Relaxed point defects in Sc2ZnAl3Ge4 (Pm)

Each is one defect in a periodic cell, named by the atoms that it adds and removes. Nearby atoms may have rearranged, and its site needn't be the most stable one. Unless it was free, the lattice is the bulk crystal's, which may come from another functional.

One Sc vacancy (Al18Ge24Sc11Zn6), relaxed in r2SCAN:
59
Lattice="-7.1141 0 -6.5121 0.0129 0 -13.0136 0 -12.3167 0" pbc="T T T"
Sc -7.071 -4.106 -19.483
Ge -5.874 -10.264 -18.08
Ge -5.917 -6.162 -17.944
Ge -5.917 -2.049 -17.944
Zn -4.727 -12.28 -17.275
Zn -4.727 -8.247 -17.275
Zn -4.741 -4.106 -17.194
Al -5.908 -10.264 -15.493
Al -5.881 -6.17 -15.394
Al -5.881 -2.041 -15.394
Ge -4.72 -12.298 -14.581
Ge -4.72 -8.23 -14.581
Ge -4.723 -4.106 -14.559
Sc -7.056 -12.307 -12.995
Sc 0.011 -12.303 -12.98
Sc -3.571 -10.264 -12.986
Sc -7.056 -8.22 -12.995
Sc 0.011 -8.225 -12.98
Sc -3.566 -6.181 -12.989
Sc -7.09 -4.106 -13.013
Sc -3.566 -2.03 -12.989
Ge -5.927 -6.147 -11.485
Ge -5.927 -2.064 -11.485
Ge -2.381 -12.297 -11.403
Ge -5.901 -10.264 -11.419
Ge -2.381 -8.23 -11.403
Ge -2.378 -4.106 -11.434
Al -1.094 -10.264 -10.654
Al -1.172 -6.171 -10.685
Zn -4.771 -4.106 -10.693
Al -1.172 -2.04 -10.685
Zn -4.77 -8.188 -10.635
Zn -4.77 -0.023 -10.635
Al -5.882 -6.186 -8.91
Al -2.392 -4.106 -8.864
Al -5.882 -2.025 -8.91
Al -2.412 -12.266 -8.798
Al -5.881 -10.264 -8.829
Al -2.412 -8.262 -8.798
Ge -1.177 -6.167 -8.094
Ge -4.755 -4.106 -8.059
Ge -1.177 -2.044 -8.094
Ge -4.749 -12.312 -7.989
Ge -1.145 -10.264 -8.028
Ge -4.749 -8.216 -7.989
Sc -3.586 -6.156 -6.485
Sc -3.586 -2.055 -6.485
Ge -2.372 -8.208 -4.994
Ge -2.372 -0.003 -4.994
Ge -2.359 -4.106 -4.924
Al -1.191 -10.264 -4.249
Al -1.166 -6.184 -4.165
Al -1.166 -2.027 -4.165
Al -2.384 -8.187 -2.416
Al -2.379 -4.106 -2.352
Al -2.384 -0.024 -2.416
Ge -1.203 -10.264 -1.613
Ge -1.164 -6.149 -1.547
Ge -1.164 -2.062 -1.547

One Zn vacancy (Al18Ge24Sc12Zn5), relaxed in r2SCAN:
59
Lattice="-7.1141 0 -6.5121 0.0129 0 -13.0136 0 -12.3167 0" pbc="T T T"
Sc -7.07 -8.246 -19.482
Sc -7.07 -4.071 -19.482
Ge -5.841 -10.399 -17.961
Ge -5.91 -6.158 -17.963
Ge -5.841 -1.918 -17.961
Zn -4.791 -8.266 -17.255
Zn -4.791 -4.05 -17.255
Al -5.839 -10.35 -15.459
Al -5.839 -1.967 -15.459
Al -5.878 -6.158 -15.411
Ge -4.743 -8.236 -14.589
Ge -4.743 -4.081 -14.589
Ge -4.745 0 -14.443
Sc -3.584 -10.286 -12.983
Sc -7.079 -8.224 -13.012
Sc -3.586 -6.158 -13.012
Sc -7.079 -4.093 -13.012
Sc -3.584 -2.031 -12.983
Sc -7.086 0 -12.962
Ge -5.929 -6.158 -11.459
Ge -5.916 -10.258 -11.434
Ge -2.374 -8.212 -11.442
Ge -2.374 -4.105 -11.442
Ge -5.916 -2.059 -11.434
Ge -2.347 0 -11.427
Al -1.09 -10.253 -10.73
Zn -4.757 -8.204 -10.689
Al -1.161 -6.158 -10.704
Zn -4.757 -4.113 -10.689
Al -1.09 -2.063 -10.73
Zn -4.738 0 -10.692
Al -5.91 -10.262 -8.887
Al -2.385 -8.223 -8.873
Al -5.903 -6.158 -8.894
Al -2.385 -4.093 -8.873
Al -5.91 -2.055 -8.887
Al -2.37 0 -8.873
Ge -1.145 -10.266 -8.11
Ge -4.741 -8.208 -8.051
Ge -1.172 -6.158 -8.101
Ge -4.741 -4.109 -8.051
Ge -1.145 -2.051 -8.11
Ge -4.734 0 -8.073
Sc -3.571 -10.273 -6.497
Sc -3.567 -6.158 -6.483
Sc -3.571 -2.043 -6.497
Sc -7.091 0 -6.507
Ge -2.374 -8.22 -4.933
Ge -2.374 -4.096 -4.933
Ge -2.508 0 -4.928
Al -1.187 -10.324 -4.217
Al -1.18 -6.158 -4.188
Al -1.187 -1.993 -4.217
Al -2.396 -8.217 -2.368
Al -2.396 -4.099 -2.368
Al -2.496 0 -2.411
Ge -1.203 -10.285 -1.601
Ge -1.183 -6.158 -1.575
Ge -1.203 -2.032 -1.601

One Al vacancy (Al17Ge24Sc12Zn6), relaxed in r2SCAN:
59
Lattice="-7.1141 0 -6.5121 0.0129 0 -13.0136 0 -12.3167 0" pbc="T T T"
Sc -7.087 0 -19.491
Ge -5.909 -6.158 -17.969
Ge -5.895 -10.291 -17.942
Ge -5.895 -2.026 -17.942
Zn -4.749 -8.222 -17.195
Zn -4.749 -4.095 -17.195
Zn -4.615 0 -17.121
Al -5.857 -10.341 -15.369
Al -5.867 -6.158 -15.402
Al -5.857 -1.976 -15.369
Ge -4.727 -8.226 -14.561
Ge -4.727 -4.091 -14.561
Ge -4.581 0 -14.576
Sc -3.579 -10.296 -12.985
Sc -7.084 -8.229 -12.971
Sc -3.585 -6.158 -12.992
Sc -7.084 -4.088 -12.971
Sc -3.579 -2.02 -12.985
Sc -7.078 0 -13.029
Ge -5.957 -10.267 -11.422
Ge -2.372 -8.209 -11.445
Ge -5.926 -6.158 -11.434
Ge -2.372 -4.108 -11.445
Ge -5.957 -2.05 -11.422
Ge -2.374 0 -11.398
Al -1.144 -10.258 -10.686
Zn -4.761 -8.226 -10.676
Al -1.153 -6.158 -10.69
Zn -4.761 -4.091 -10.676
Al -1.144 -2.058 -10.686
Zn -4.78 0 -10.684
Al -2.385 -8.207 -8.871
Al -5.894 -6.158 -8.873
Al -2.385 -4.11 -8.871
Al -5.98 -10.242 -8.842
Al -5.98 -2.075 -8.842
Al -2.404 0 -8.833
Ge -1.17 -10.251 -8.1
Ge -1.159 -6.158 -8.081
Ge -1.17 -2.066 -8.1
Ge -4.774 0 -8.069
Ge -4.725 -8.208 -8.039
Ge -4.725 -4.108 -8.039
Sc -3.564 -10.295 -6.479
Sc -7.096 -8.25 -6.508
Sc -3.562 -6.158 -6.451
Sc -7.096 -4.067 -6.508
Sc -3.564 -2.021 -6.479
Ge -2.365 0 -5.085
Ge -2.359 -8.241 -4.894
Ge -2.359 -4.075 -4.894
Al -1.183 -6.158 -4.157
Al -1.228 -10.376 -4.092
Al -1.228 -1.94 -4.092
Al -2.337 -8.273 -2.303
Al -2.337 -4.044 -2.303
Ge -1.253 -10.391 -1.558
Ge -1.18 -6.158 -1.565
Ge -1.253 -1.926 -1.558

One Ge vacancy (Al18Ge23Sc12Zn6), relaxed in r2SCAN:
59
Lattice="-7.1141 0 -6.5121 0.0129 0 -13.0136 0 -12.3167 0" pbc="T T T"
Sc -7.012 -8.149 -19.412
Ge -5.941 -2.026 -17.978
Ge -5.902 -10.235 -17.927
Ge -5.892 -6.144 -17.895
Zn -4.761 -12.301 -17.168
Zn -4.755 -4.073 -17.177
Zn -4.625 -8.203 -17.117
Al -5.869 -10.199 -15.352
Al -5.895 -2.057 -15.402
Al -5.849 -6.249 -15.328
Ge -4.536 -8.241 -14.572
Ge -4.734 -4.114 -14.544
Ge -4.753 -0.006 -14.548
Sc -7.107 -12.288 -12.954
Sc -0.029 -12.221 -13.019
Sc -7.075 -8.214 -13.022
Sc -3.599 -6.178 -12.966
Sc 0.001 -4.14 -13.003
Sc -3.612 -2.048 -12.974
Sc -3.685 -10.283 -12.905
Sc -7.097 -4.112 -12.943
Ge -5.985 -10.255 -11.39
Ge -2.383 -8.206 -11.4
Ge -5.964 -6.161 -11.41
Ge -2.393 -4.098 -11.424
Ge -5.953 -2.039 -11.411
Ge -2.398 -0.001 -11.419
Al -1.16 -10.259 -10.695
Zn -4.788 -8.216 -10.659
Al -1.158 -6.149 -10.662
Zn -4.789 -4.108 -10.659
Al -1.171 -2.045 -10.671
Zn -4.792 -12.287 -10.634
Al -6.139 -10.239 -8.759
Al -2.404 -8.189 -8.823
Al -5.983 -6.137 -8.825
Al -2.407 -4.096 -8.847
Al -5.931 -2.026 -8.841
Al -2.421 0 -8.842
Ge -1.183 -10.267 -8.101
Ge -4.764 -8.204 -8.059
Ge -1.17 -6.132 -8.074
Ge -1.177 -2.049 -8.06
Ge -4.77 -12.28 -8.027
Ge -4.754 -4.086 -8.023
Sc -3.57 -10.227 -6.477
Sc -3.575 -6.177 -6.467
Sc -3.589 -2.037 -6.441
Ge -2.373 -8.206 -5.1
Ge -2.392 -12.295 -4.897
Ge -2.369 -4.126 -4.873
Al -1.252 -10.177 -4.121
Al -1.237 -6.269 -4.088
Al -1.214 -2.034 -4.123
Al -2.328 -4.172 -2.269
Al -2.317 -12.115 -2.237
Al -1.48 -9.774 -1.577
Ge -1.265 -6.339 -1.553
Ge -1.223 -2.016 -1.548
